Relaxed structures from a DFT study of Ti(CH3)Cl adsorbed on Si-terminated C49-TiSi2(021) (axes a < c < b)

They can include metastable forms and reference structures, such as a clean host or a free molecule. Learned potentials proposed many of the starting structures, and made any amorphous part.

A slab (CClH3Si60Ti31), relaxed in rev-vdW-DF2 with the first 50 atoms held:
96
Lattice="11.7086 0 0 -1.6479 11.592 0 0 0 25" pbc="T T F"
Si 1.822 2.099 6
Si 10.859 4.418 6
Si 8.188 6.736 6
Si 5.517 9.055 6
Si 2.845 11.373 6
Si 8.806 2.053 6.371
Si 6.135 4.371 6.371
Si 3.464 6.689 6.371
Si 0.793 9.008 6.371
Si 9.83 11.326 6.371
Ti 7.108 0.096 7.026
Ti 4.437 2.414 7.026
Ti 1.766 4.732 7.026
Ti -0.906 7.051 7.026
Ti 8.132 9.369 7.026
Ti 11.299 2.226 7.299
Ti 8.627 4.544 7.299
Ti 5.956 6.863 7.299
Ti 3.285 9.181 7.299
Ti 0.614 11.499 7.299
Si 9.6 0.269 7.954
Si 6.929 2.587 7.954
Si 4.258 4.906 7.954
Si 1.586 7.224 7.954
Si -1.085 9.543 7.954
Si 4.876 0.222 8.325
Si 2.205 2.541 8.325
Si -0.466 4.859 8.325
Si 8.571 7.177 8.325
Si 5.9 9.496 8.325
Si 0.732 0.844 9.162
Si 9.77 3.162 9.162
Si 7.098 5.481 9.162
Si 4.427 7.799 9.162
Si 1.756 10.117 9.162
Si 7.717 0.797 9.533
Si 5.045 3.115 9.533
Si 2.374 5.434 9.533
Si -0.297 7.752 9.533
Si 8.74 10.07 9.533
Ti 3.347 1.158 10.188
Ti 0.676 3.477 10.188
Ti 9.713 5.795 10.188
Ti 7.042 8.114 10.188
Ti 4.371 10.432 10.188
Ti 10.209 0.97 10.46
Ti 7.538 3.289 10.46
Ti 4.866 5.607 10.46
Ti 2.195 7.926 10.46
Ti -0.476 10.244 10.46
Si 5.842 1.338 11.132
Si 3.18 3.648 11.127
Si 0.502 5.966 11.113
Si 9.527 8.289 11.13
Si 6.861 10.62 11.128
Si 1.156 1.319 11.516
Si 10.172 3.623 11.502
Si 7.486 5.927 11.487
Si 4.83 8.284 11.512
Si 2.176 10.601 11.531
Si 8.709 1.944 12.331
Si 6.043 4.257 12.337
Si 3.38 6.58 12.315
Si 0.71 8.904 12.319
Si 9.735 11.237 12.313
Si 3.926 1.817 12.805
Si 1.284 4.127 12.78
Si 10.343 6.48 12.753
Si 7.606 8.824 12.818
Si 4.937 11.105 12.798
Ti 11.259 2.176 13.336
Ti 5.899 6.813 13.315
Ti 8.605 4.509 13.354
Ti 3.219 9.114 13.377
Ti 0.565 11.43 13.371
Ti 1.157 6.649 13.537
Ti 10.147 9.059 13.519
Ti 6.462 2.055 13.609
Ti 3.794 4.364 13.602
Ti 7.483 11.327 13.61
Si 8.364 7.032 14.291
Si 4.802 0.139 14.375
Si 2.128 2.439 14.361
Si -0.544 4.622 14.361
Si 5.771 9.427 14.353
Si 3.551 6.768 14.639
Si 9.908 11.421 14.635
Si 8.899 2.159 14.65
Si 6.233 4.494 14.655
Si 0.788 8.995 14.676
Ti -0.966 6.89 15.382
C 8.485 7.402 16.222
H 7.659 8.131 16.295
H 9.33 7.955 16.689
H 8.236 6.525 16.839
Cl 0.004 6.996 17.411
